Relaxed point defects in BiGaWO6 (P31c)

Each is one defect in a periodic cell, named by the atoms that it adds and removes. Nearby atoms may have rearranged, and its site needn't be the most stable one. Unless it was free, the lattice is the bulk crystal's, which may come from another functional.

N in place of one O atom (Bi8Ga8NO47W8, charge -1), loosely relaxed in r2SCAN:
72
Lattice="0 0 10.1193 10.3206 0 0 5.1603 8.9379 0" pbc="T T T"
Bi 12.841 4.469 0.126
Bi 0.013 0.003 0.181
Bi 5.157 0.017 0.204
Bi 7.727 4.455 0.184
O 7.041 0.041 1.436
O 1.895 0.068 1.422
O 1.651 2.816 1.418
O 6.837 2.793 1.45
O 4.572 4.534 1.43
O 9.592 4.528 1.444
O 6.796 6.083 1.438
O 11.908 6.077 1.427
O 4.269 7.292 1.436
O 9.426 7.309 1.444
O 4.184 1.63 1.456
O 9.337 1.592 1.456
Ga 5.169 2.999 2.445
Ga 10.305 2.986 2.408
Ga 12.917 7.434 2.407
Ga 7.74 7.465 2.417
W 2.572 1.511 2.658
W 7.734 1.478 2.674
W 5.174 5.931 2.662
W 10.324 5.963 2.666
O 3.202 0.046 3.591
O 8.351 0.011 3.605
O 0.985 1.702 3.589
O 6.138 1.668 3.607
O 3.523 2.814 3.579
O 8.69 2.775 3.588
O 5.81 4.49 3.649
O 10.934 4.487 3.588
O 3.575 6.144 3.575
O 8.748 6.18 3.605
O 6.146 7.231 3.559
O 11.297 7.241 3.588
Bi 10.295 0.036 5.278
Bi 7.763 4.465 5.273
Bi 12.873 4.468 5.285
Bi 10.313 8.909 5.273
O 4.257 1.634 6.494
O 9.395 1.607 6.465
O 6.752 2.872 6.494
O 11.946 2.865 6.5
O 4.442 4.415 6.495
O 9.633 4.407 6.509
O 6.833 6.102 6.512
O 11.977 6.137 6.523
O 9.354 7.303 6.546
O 14.49 7.343 6.517
O 7.067 8.864 6.479
O 12.192 8.898 6.5
Ga 2.561 1.477 7.468
Ga 7.778 1.513 7.466
Ga 5.14 5.953 7.473
Ga 10.33 5.921 7.565
W 5.157 2.97 7.724
W 7.735 7.444 7.727
W 12.885 7.469 7.736
W 10.362 3.056 7.821
O 0.945 1.621 8.617
O 6.124 1.69 8.637
O 3.566 2.766 8.648
O 5.764 4.445 8.65
O 13.835 6.154 8.641
O 6.132 7.254 8.647
O 8.702 2.801 8.661
O 8.677 6.156 8.679
O 11.298 7.309 8.678
O 8.358 8.907 8.666
O 13.522 8.921 8.672
N 11.017 4.439 8.778

N in place of one O atom (Bi8Ga8NO47W8, charge +1), loosely relaxed in r2SCAN:
72
Lattice="0 0 10.1193 10.3206 0 0 5.1603 8.9379 0" pbc="T T T"
Bi 10.344 0.11 0.139
Bi 12.681 4.411 0.095
Bi 7.766 4.443 0.22
Bi 5.169 0.032 0.252
O 1.852 0.079 1.417
O 11.898 2.807 1.414
O 4.556 4.499 1.422
O 11.884 6.082 1.43
O 4.304 7.296 1.409
O 7.051 0.038 1.485
O 4.165 1.615 1.5
O 9.291 1.647 1.474
O 6.823 2.771 1.532
O 9.557 4.568 1.514
O 6.817 6.082 1.456
O 9.432 7.367 1.492
Ga 12.926 7.443 2.401
Ga 7.73 7.495 2.445
Ga 5.169 2.943 2.528
Ga 10.256 3.009 2.475
W 5.153 5.894 2.484
W 2.518 1.531 2.658
W 7.734 1.472 2.733
W 10.334 5.993 2.701
O 3.597 6.152 3.532
O 3.111 0.072 3.606
O 11.26 1.69 3.606
O 3.479 2.845 3.575
O 5.774 4.507 3.638
O 10.957 4.506 3.617
O 8.753 6.236 3.635
O 6.116 7.228 3.6
O 11.333 7.234 3.632
O 13.619 8.925 3.603
O 6.139 1.607 3.678
O 8.666 2.777 3.668
Bi 2.703 4.652 5.13
Bi 5.252 8.634 5.077
Bi 7.626 4.528 5.176
Bi 10.199 8.826 5.248
O 1.756 2.886 6.405
O 14.436 7.243 6.43
O 7.172 8.818 6.442
O 12.092 8.78 6.399
O 6.754 2.909 6.475
O 9.618 4.33 6.465
O 4.494 4.408 6.489
O 6.771 6.139 6.504
O 4.347 1.582 6.568
O 11.946 6.047 6.561
O 9.327 7.209 6.587
O 9.272 1.679 6.651
Ga 7.543 1.361 7.29
W 10.487 2.874 7.356
Ga 2.691 1.391 7.506
Ga 5.124 5.985 7.511
Ga 10.262 5.862 7.598
W 5.172 3.043 7.747
W 12.834 7.396 7.728
W 7.712 7.426 7.756
O 1.019 1.589 8.471
O 13.463 8.931 8.55
O 6.079 7.323 8.646
O 6.272 1.834 8.663
O 3.589 2.761 8.657
O 5.753 4.503 8.691
O 8.58 6.075 8.704
O 13.818 6.149 8.652
O 11.281 7.248 8.696
O 8.387 8.847 8.716
N 10.831 4.332 8.766
O 9.664 3.483 9.065

N in place of one O atom (Bi8Ga8NO47W8, charge +3), loosely relaxed in r2SCAN:
72
Lattice="0 0 10.1193 10.3206 0 0 5.1603 8.9379 0" pbc="T T T"
Bi 10.321 0.047 0.03
Bi 12.783 4.574 0.222
Bi 7.878 4.419 0.27
Bi 10.303 8.797 0.256
O 4.204 1.502 1.447
O 4.336 4.481 1.38
O 7.065 8.921 1.436
O 7.032 0.05 1.543
O 9.336 1.661 1.456
O 1.696 2.804 1.526
O 6.871 2.859 1.45
O 6.776 5.967 1.498
O 4.231 7.263 1.45
O 9.717 4.493 1.551
O 11.924 6.115 1.581
O 9.409 7.219 1.571
Ga 5.152 2.919 2.39
W 5.101 5.929 2.469
Ga 7.764 7.376 2.531
W 2.555 1.403 2.566
W 7.808 1.496 2.639
Ga 10.349 2.981 2.586
Ga 12.868 7.467 2.585
W 10.339 5.935 2.829
O 8.479 0.028 3.631
O 0.972 1.581 3.617
O 6.207 1.728 3.603
O 3.576 2.643 3.583
O 5.607 4.443 3.564
O 3.599 6.144 3.643
O 6.122 7.143 3.577
O 8.684 2.79 3.667
O 11.067 4.497 3.739
O 8.722 6.023 3.712
O 11.219 7.296 3.735
O 8.323 8.914 3.665
Bi 5.282 8.73 4.941
Bi 2.964 4.357 5.104
Bi 5.078 0.282 5.162
Bi 7.344 4.347 5.18
O 9.348 1.43 6.34
O 9.515 4.247 6.314
O 12.155 6.082 6.331
O 9.3 7.396 6.333
O 1.966 0.007 6.516
O 4.741 4.472 6.524
Ga 10.339 5.884 6.532
O 4.134 1.839 6.555
O 6.721 2.704 6.595
O 4.241 7.273 6.555
O 12.095 8.78 6.603
O 11.861 3.062 6.663
O 6.996 6.077 6.708
W 10.096 2.708 7.317
Ga 2.539 1.625 7.637
W 12.982 7.33 7.595
W 7.832 7.61 7.639
Ga 7.557 1.337 7.656
Ga 5.297 5.978 7.685
W 5.148 3.019 7.858
N 10.34 5.945 8.483
O 11.15 1.704 8.586
O 8.766 2.803 8.572
O 3.245 0.087 8.7
O 3.572 6.099 8.697
O 11.343 6.987 8.687
O 6.271 7.333 8.72
O 13.495 8.832 8.682
O 6.018 1.661 8.778
O 3.533 2.938 8.751
O 5.863 4.427 8.799
O 9.099 6.486 8.775

N in place of one O atom (Bi8Ga8NO47W8, atomic moments summing to 0.7 μB), loosely relaxed in r2SCAN:
72
Lattice="0 0 10.1193 10.3206 0 0 5.1603 8.9379 0" pbc="T T T"
Bi 5.225 0.003 0.188
Bi 10.256 0 0.161
Bi 7.742 4.442 0.187
Bi 2.608 4.481 0.214
O 7.088 0.037 1.441
N 1.833 0.061 1.436
O 6.834 2.793 1.434
O 4.485 4.513 1.446
O 9.628 4.539 1.431
O 9.457 7.309 1.424
O 4.165 1.597 1.467
O 9.351 1.621 1.454
O 1.714 2.895 1.501
O 6.785 6.026 1.462
O 11.945 6.075 1.465
O 4.277 7.274 1.464
Ga 5.184 2.986 2.43
Ga 10.323 2.999 2.414
Ga 7.767 7.457 2.388
Ga 12.928 7.441 2.451
W 2.62 1.543 2.728
W 7.757 1.484 2.68
W 5.192 5.954 2.681
W 10.335 5.966 2.666
O 8.388 0.024 3.616
O 3.197 0.056 3.645
O 0.974 1.662 3.566
O 6.155 1.666 3.593
O 3.583 2.835 3.633
O 8.694 2.797 3.586
O 5.816 4.487 3.617
O 10.922 4.5 3.618
O 3.593 6.138 3.618
O 8.743 6.194 3.582
O 6.142 7.255 3.583
O 11.295 7.255 3.597
Bi 7.752 4.5 5.26
Bi 12.895 4.495 5.262
Bi 5.176 8.937 5.27
Bi 10.307 8.923 5.251
O 9.425 1.643 6.497
O 4.257 1.653 6.503
O 6.761 2.895 6.488
O 11.924 2.856 6.511
O 4.45 4.437 6.496
O 9.63 4.418 6.504
O 6.827 6.132 6.515
O 11.975 6.136 6.496
O 9.332 7.329 6.524
O 14.502 7.354 6.524
O 7.047 8.887 6.526
O 12.199 8.894 6.457
Ga 7.729 1.505 7.441
Ga 2.585 1.486 7.502
Ga 5.152 5.966 7.501
Ga 10.313 5.951 7.504
W 5.15 2.992 7.715
W 10.332 2.979 7.731
W 12.876 7.461 7.717
W 7.742 7.45 7.75
O 8.267 0.002 8.638
O 6.119 1.709 8.625
O 8.73 2.779 8.638
O 13.851 6.186 8.645
O 11.283 1.689 8.665
O 3.567 2.792 8.657
O 10.948 4.444 8.67
O 5.772 4.454 8.665
O 8.69 6.144 8.662
O 6.153 7.251 8.678
O 11.283 7.262 8.665
O 8.368 8.914 8.698

N in place of one O atom (Bi8Ga8NO47W8, charge +2, atomic moments summing to 0.7 μB), loosely relaxed in r2SCAN:
72
Lattice="0 0 10.1193 10.3206 0 0 5.1603 8.9379 0" pbc="T T T"
N 1.796 1.222 1.136
O 1.682 2.576 1.343
O 4.555 4.505 1.433
O 11.894 6.179 1.445
O 7.045 0.031 1.508
O 9.35 1.619 1.54
O 6.829 2.757 1.464
O 9.753 4.451 1.481
O 6.726 6.332 1.491
O 14.482 7.278 1.477
O 9.31 7.234 1.648
O 4.237 1.607 1.657
W 10.37 5.92 2.423
W 5.125 5.979 2.381
W 7.714 1.479 2.507
Ga 5.25 3.027 2.596
Ga 12.879 7.465 2.623
Ga 10.278 2.943 2.656
W 2.749 1.464 2.892
Ga 7.76 7.179 2.891
O 1.044 1.585 3.612
O 11.113 4.433 3.571
O 5.89 4.567 3.574
O 3.583 6.117 3.629
O 8.367 0.012 3.692
O 6.204 1.684 3.697
O 8.672 2.786 3.67
O 3.526 2.946 3.702
O 11.282 7.146 3.726
O 6.039 7.29 3.688
O 8.404 8.841 3.673
O 8.782 5.902 3.758
Bi 7.701 4.378 4.981
Bi 12.847 4.674 4.982
Bi 15.337 8.741 5.071
Bi 10.571 8.799 5.152
O 9.306 1.695 6.533
O 11.899 2.785 6.491
O 4.527 4.416 6.533
O 9.688 4.456 6.48
O 6.834 6.168 6.532
O 7.103 8.892 6.505
O 4.205 1.611 6.579
O 6.695 2.704 6.567
O 11.934 6.226 6.55
O 14.48 7.238 6.565
O 9.405 7.348 6.601
O 12.272 8.895 6.586
W 10.307 2.969 7.409
W 5.121 2.951 7.49
W 7.735 7.474 7.543
Ga 5.216 5.937 7.635
Ga 2.54 1.462 7.665
Ga 7.705 1.5 7.736
Ga 10.297 5.947 7.671
W 12.874 7.413 7.676
O 11.161 1.65 8.629
O 11.024 4.419 8.639
O 3.508 2.845 8.681
O 8.692 2.896 8.664
O 5.857 4.403 8.676
O 3.51 6.081 8.69
O 8.655 6.106 8.67
O 6.146 7.318 8.672
O 13.596 8.913 8.706
O 6.034 1.661 8.775
O 11.343 7.303 8.764
O 8.356 8.893 8.752
Bi 7.729 4.444 9.914
Bi 12.867 4.435 9.897
Bi 10.309 0.054 9.972
Bi 5.121 0.131 10.104
